Relaxed surfaces of IrSn2O6 (Cmmm)

Miller indices refer to the conventional cell with roughly a = 6.6 Å, b = 19.7 Å, c = 3.2 Å. A slab's termination, or an adsorbate's site, needn't be the most stable one. Unless it was free, the lattice is the bulk crystal's, which may come from another functional.

A (010) slab (2 Ir, 12 O and 4 Sn atoms, net moment 0.1 μB), relaxed in r2SCAN:
18
Lattice="3.1905 0 0 0 6.5809 0 0 0 23.5392" pbc="T T F"
O 1.595 0 7.137
Sn 0 0 8.304
O 0 2.067 8.315
O 0 4.514 8.315
Sn 1.595 3.29 8.577
O 1.595 0 9.768
O 1.595 3.29 10.558
Ir 1.595 0 11.77
O 0 1.27 11.77
Ir 0 3.29 11.77
O 0 5.311 11.77
O 1.595 3.29 12.981
O 1.595 0 13.771
Sn 1.595 3.29 14.962
Sn 0 0 15.235
O 0 2.067 15.224
O 0 4.514 15.224
O 1.595 0 16.402

A (010) slab with O added as an adsorbate (4 Ir, 25 O and 8 Sn atoms, net moment 0.6 μB), relaxed in r2SCAN with the first 22 atoms held:
37
Lattice="6.381 0 0 0 6.5809 0 0 0 23.5392" pbc="T T F"
O 1.595 0 5.887
O 4.786 0 5.887
Sn 0 0 7.054
Sn 3.191 0 7.054
O 0 2.067 7.065
O 3.191 2.067 7.065
O 0 4.514 7.065
O 3.191 4.514 7.065
Sn 1.595 3.29 7.328
Sn 4.786 3.29 7.328
O 1.595 0 8.518
O 4.786 0 8.518
O 1.595 3.29 9.308
O 4.786 3.29 9.308
Ir 1.595 0 10.52
Ir 4.786 0 10.52
O 0 1.27 10.52
O 3.191 1.27 10.52
Ir 0 3.29 10.52
Ir 3.191 3.29 10.52
O 0 5.311 10.52
O 3.191 5.311 10.52
O 4.786 3.387 11.686
O 1.595 3.311 11.752
O 4.786 6.325 12.497
O 1.595 6.486 12.608
O 3.32 2.001 13.523
O 6.252 2.001 13.523
Sn 4.786 3.364 13.678
Sn 1.595 3.073 13.847
Sn 3.24 6.571 13.893
Sn 6.331 6.571 13.893
O 0.063 4.478 14.147
O 3.127 4.478 14.147
O 4.786 0.04 15.126
O 1.595 0.504 15.176
O 1.595 1.914 15.591

A (010) slab (4 Ir, 24 O and 8 Sn atoms, net moment 0.1 μB), relaxed in r2SCAN with the first 22 atoms held:
36
Lattice="6.381 0 0 0 6.5809 0 0 0 23.5392" pbc="T T F"
O 1.595 0 5.887
O 4.786 0 5.887
Sn 0 0 7.054
Sn 3.191 0 7.054
O 0 2.067 7.065
O 3.191 2.067 7.065
O 0 4.514 7.065
O 3.191 4.514 7.065
Sn 1.595 3.29 7.328
Sn 4.786 3.29 7.328
O 1.595 0 8.518
O 4.786 0 8.518
O 1.595 3.29 9.308
O 4.786 3.29 9.308
Ir 1.595 0 10.52
Ir 4.786 0 10.52
O 0 1.27 10.52
O 3.191 1.27 10.52
Ir 0 3.29 10.52
Ir 3.191 3.29 10.52
O 0 5.311 10.52
O 3.191 5.311 10.52
O 1.595 3.299 11.731
O 4.786 3.298 11.731
O 1.595 6.565 12.521
O 4.786 6.569 12.523
Sn 1.595 3.298 13.712
Sn 4.786 3.293 13.712
O 0.002 2.068 13.941
O 3.189 2.068 13.941
Sn 0 0.004 13.987
Sn 3.191 0.004 13.987
O 3.192 4.515 14.008
O 6.38 4.515 14.008
O 1.595 0.021 15.153
O 4.786 0.031 15.155

A (010) slab with Cl added as an adsorbate (1 Cl, 4 Ir, 24 O and 8 Sn atoms), relaxed in r2SCAN with the first 22 atoms held:
37
Lattice="6.381 0 0 0 6.5809 0 0 0 23.5392" pbc="T T F"
O 1.595 0 5.887
O 4.786 0 5.887
Sn 0 0 7.054
Sn 3.191 0 7.054
O 0 2.067 7.065
O 3.191 2.067 7.065
O 0 4.514 7.065
O 3.191 4.514 7.065
Sn 1.595 3.29 7.328
Sn 4.786 3.29 7.328
O 1.595 0 8.518
O 4.786 0 8.518
O 1.595 3.29 9.308
O 4.786 3.29 9.308
Ir 1.595 0 10.52
Ir 4.786 0 10.52
O 0 1.27 10.52
O 3.191 1.27 10.52
Ir 0 3.29 10.52
Ir 3.191 3.29 10.52
O 0 5.311 10.52
O 3.191 5.311 10.52
O 1.595 3.29 11.732
O 4.786 3.29 11.67
O 1.595 0 12.444
O 4.786 0 12.446
Sn 4.786 3.29 13.672
O 3.22 2.038 13.751
O 6.352 2.038 13.751
O 3.22 4.543 13.751
O 6.352 4.543 13.751
Sn 3.199 0 13.977
Sn 6.373 0 13.977
Sn 1.595 3.29 13.978
O 1.595 0 15.092
O 4.786 0 15.125
Cl 1.595 3.29 16.303
